Relaxed structures: Fddd TiGe2(010) on I41/a SrAu2O4(110)

4 cells of TiGe2(010) on 2 of SrAu2O4(110), with [30-1] along [1-10]; the film is strained by +1.3% and +0.3% in the plane and −0.1% along its normal. The learned potential PET-MAD placed the film on the substrate, for up to three pairs of terminations. DFT then relaxed up to 6 Å on each side of the interface, with the rest of the substrate held and the rest of the film rigid, and the same atoms of each slab alone.

The interface (36 Au, 48 Ge, 72 O, 18 Sr and 24 Ti atoms), relaxed in r2SCAN+rVV10:
198
Lattice="5.68 6.6343 0 -7.7489 6.6343 0 0 0 46.08" pbc="T T F"
Au 0.879 2.784 6.718
Au -0.156 9.419 6.718
O -5.476 8.145 7.038
O 1.238 8.145 7.038
O -0.823 2.565 7.464
O -1.857 9.199 7.464
Sr -1.152 6.555 7.868
Sr 5.562 6.555 7.868
O -3.558 6.751 8.1
O 3.156 6.751 8.1
O -2.242 4.502 8.52
O -3.277 11.136 8.52
Au -4.11 4.982 8.828
Au 2.604 4.982 8.828
Au -4.549 8.316 8.792
Au 2.166 8.316 8.792
O -6.02 5.542 9.305
O 0.694 5.542 9.305
O 2.1 3.187 9.56
O 1.065 9.821 9.56
Sr -0.556 3.355 9.874
Sr -1.591 9.99 9.874
O -0.01 0.774 10.227
O -1.044 7.408 10.227
O -3.548 8.395 10.529
O 3.166 8.395 10.529
Au -6.078 6.636 10.989
Au -2.719 6.641 11.03
Au 0.637 6.636 10.989
Au 3.995 6.641 11.03
O -1.901 4.882 11.55
O -2.936 11.516 11.55
O -4.406 5.877 11.802
O 2.309 5.877 11.802
Sr 2.825 3.318 12.05
Sr 1.791 9.952 12.05
O 0.241 3.437 12.392
O -0.793 10.071 12.392
O -6.142 7.744 12.68
O 0.572 7.744 12.68
Au -0.259 1.659 13.188
Au -0.776 4.976 13.188
Au -1.293 8.293 13.188
Au -1.81 11.61 13.188
O -2.124 2.207 13.696
O -3.158 8.841 13.696
O -1.793 6.515 13.984
O 4.922 6.515 13.984
Sr -4.392 6.634 14.28
Sr 2.323 6.634 14.28
O -3.873 4.085 14.575
O 2.841 4.085 14.575
O 0.332 5.075 14.864
O -0.702 11.71 14.864
Au -2.196 3.317 15.372
Au 1.161 3.317 15.372
Au -3.23 9.951 15.372
Au 0.127 9.951 15.372
O -5.758 8.193 15.879
O 0.956 8.193 15.879
O -0.518 2.549 16.168
O -1.553 9.184 16.168
Sr 0 0 16.463
Sr -1.034 6.634 16.463
O -3.633 6.754 16.759
O 3.081 6.754 16.759
O -2.268 4.427 17.047
O -3.302 11.062 17.047
Au -4.133 4.976 17.555
Au 2.581 4.976 17.555
Au -4.65 8.293 17.555
Au 2.064 8.293 17.555
O -5.998 5.524 18.063
O 0.716 5.524 18.063
O 2.082 3.198 18.351
O 1.047 9.832 18.351
Sr -0.517 3.317 18.647
Sr -1.552 9.951 18.647
O 0.001 0.768 18.942
O -1.033 7.402 18.942
O -3.542 8.393 19.231
O 3.172 8.393 19.231
Au -6.07 6.634 19.738
Au -2.713 6.634 19.738
Au 0.644 6.634 19.738
Au 4.001 6.634 19.738
O -1.884 4.876 20.246
O -2.918 11.51 20.246
O -4.393 5.867 20.535
O 2.322 5.867 20.535
Sr -4.897 9.943 20.808
Sr 1.8 9.942 20.79
O 0.241 3.446 21.126
O -0.824 10.071 21.151
O -6.131 7.745 21.421
O 0.564 7.746 21.422
Au -0.275 1.659 21.865
Au -0.798 4.968 21.921
Au -1.326 8.284 21.889
Au -1.852 11.595 21.949
O -2.145 2.161 22.166
O -3.188 8.793 22.275
O -1.819 6.513 22.738
O 4.912 6.535 22.749
Sr -4.442 6.698 22.928
Sr 2.336 6.735 22.898
O -3.987 4.136 23.301
O 2.852 4.145 23.348
O 0.38 5.139 23.565
O -0.763 11.715 23.664
Au -2.286 3.429 24.094
Au 1.185 3.39 24.101
Au -3.246 9.97 24.196
Au 0.129 9.983 24.175
O -5.78 8.252 24.647
O 1.042 8.267 24.686
O -0.555 2.724 24.964
Sr -0.844 6.633 25.02
Sr -7.687 6.665 25.096
O -1.57 9.182 25.082
Au -4.79 9.389 26.346
Au 2.326 9.085 26.355
O -3.938 5.827 26.66
O 3.218 6.254 26.701
Ge -0.856 3.053 26.797
Ti -1.963 9.825 26.797
O -1.258 4.872 26.861
O -1.425 11.518 26.98
Ge -4.858 7.068 27.602
Ge 3.607 4.721 27.731
Ge 0.035 8.295 27.755
Ti -2.693 5.348 27.964
Ti 2.21 6.927 28.133
Ti 1.129 2.005 28.371
Ge 1.164 4.534 28.672
Ge -1.513 12.631 28.69
Ge -2.431 7.941 28.764
Ge -3.18 2.897 28.896
Ge -1.231 1.248 29.529
Ge -0.46 6.261 29.608
Ge -5.153 4.544 29.659
Ge -4.408 9.519 29.808
Ti 3.986 5.368 30.272
Ti -4.647 7.011 30.311
Ti -0.791 3.696 30.384
Ti 0.156 8.71 30.378
Ge -2.754 5.328 31.042
Ge 2.032 6.967 31.003
Ge -1.846 10.314 31.002
Ge 1.097 1.969 31.093
Ge 1.588 4.507 31.717
Ge -2.288 7.848 31.731
Ge -3.19 2.843 31.765
Ge -7.06 6.146 31.759
Ti -1.254 1.193 32.406
Ti -0.342 6.179 32.429
Ti -5.124 4.513 32.465
Ti -4.234 9.482 32.505
Ge -0.802 3.681 33.17
Ge 3.975 5.34 33.17
Ge -4.677 6.998 33.17
Ge 0.1 8.657 33.17
Ge 1.134 2.021 33.895
Ge -2.74 5.339 33.895
Ge 2.037 6.997 33.895
Ge -1.837 10.314 33.895
Ti -3.193 2.849 34.64
Ti 1.584 4.507 34.64
Ti -7.068 6.166 34.64
Ti -2.29 7.824 34.64
Ge -1.255 1.197 35.34
Ge -5.13 4.515 35.34
Ge -0.353 6.173 35.34
Ge -4.227 9.49 35.34
Ge -0.796 3.696 35.982
Ge 3.981 5.355 35.982
Ge -4.67 7.014 35.982
Ge 0.107 8.672 35.982
Ti 1.126 2.011 36.654
Ti -2.749 5.328 36.654
Ti 2.029 6.987 36.654
Ti -1.846 10.304 36.654
Ge -3.189 2.836 37.596
Ge 1.588 4.494 37.596
Ge -7.063 6.153 37.596
Ge -2.286 7.811 37.596
Ge -1.18 1.245 38.199
Ge -5.054 4.562 38.199
Ge -0.277 6.221 38.199
Ge -4.151 9.538 38.199
Ti -0.868 3.775 38.695
Ti 3.909 5.433 38.695
Ti -4.743 7.092 38.695
Ti 0.035 8.751 38.695
Ge 1.206 2.326 39.394
Ge -2.669 5.643 39.394
Ge 2.108 7.302 39.394
Ge -1.766 10.619 39.394

The strained slab of Fddd TiGe2(010) alone (48 Ge and 24 Ti atoms), relaxed in r2SCAN+rVV10:
72
Lattice="5.68 6.6343 0 -7.7489 6.6343 0 0 0 25.6" pbc="T T F"
Ge -0.834 3.537 6.87
Ge 3.943 5.197 6.87
Ge -4.709 6.854 6.87
Ge 0.069 8.514 6.871
Ti 1.155 1.961 7.597
Ti -2.72 5.278 7.597
Ti 2.058 6.937 7.597
Ti -1.817 10.254 7.597
Ge -3.243 2.806 8.045
Ge 1.535 4.464 8.044
Ge -7.117 6.123 8.046
Ge -2.34 7.782 8.044
Ge -1.266 1.181 8.706
Ge -5.14 4.498 8.706
Ge -0.362 6.157 8.705
Ge -4.237 9.474 8.706
Ti -0.799 3.655 9.63
Ti 3.978 5.313 9.63
Ti -4.674 6.972 9.63
Ti 0.104 8.631 9.63
Ge 1.129 1.986 10.321
Ge -2.746 5.303 10.321
Ge 2.031 6.961 10.321
Ge -1.843 10.278 10.321
Ge -3.199 2.818 10.98
Ge 1.578 4.477 10.98
Ge -7.073 6.135 10.98
Ge -2.296 7.794 10.98
Ti -1.254 1.165 11.68
Ti -5.128 4.483 11.68
Ti -0.351 6.141 11.68
Ti -4.226 9.458 11.68
Ge -0.811 3.653 12.44
Ge 3.966 5.311 12.44
Ge -4.685 6.97 12.44
Ge 0.092 8.629 12.44
Ge 1.126 1.993 13.165
Ge -2.749 5.311 13.165
Ge 2.029 6.969 13.165
Ge -1.846 10.286 13.165
Ti -3.201 2.821 13.91
Ti 1.576 4.479 13.91
Ti -7.076 6.138 13.91
Ti -2.299 7.796 13.91
Ge -1.264 1.169 14.61
Ge -5.138 4.487 14.61
Ge -0.361 6.145 14.61
Ge -4.236 9.462 14.61
Ge -0.804 3.668 15.253
Ge 3.973 5.327 15.253
Ge -4.679 6.986 15.253
Ge 0.099 8.644 15.253
Ti 1.117 1.983 15.924
Ti -2.757 5.3 15.924
Ti 2.02 6.959 15.924
Ti -1.854 10.276 15.924
Ge -3.197 2.808 16.866
Ge 1.58 4.466 16.866
Ge -7.072 6.125 16.866
Ge -2.294 7.783 16.866
Ge -1.188 1.217 17.469
Ge -5.062 4.534 17.469
Ge -0.285 6.192 17.469
Ge -4.16 9.51 17.469
Ti -0.877 3.747 17.965
Ti 3.901 5.405 17.965
Ti -4.751 7.064 17.965
Ti 0.026 8.722 17.965
Ge 1.197 2.298 18.664
Ge -2.677 5.615 18.664
Ge 2.1 7.274 18.664
Ge -1.774 10.591 18.664
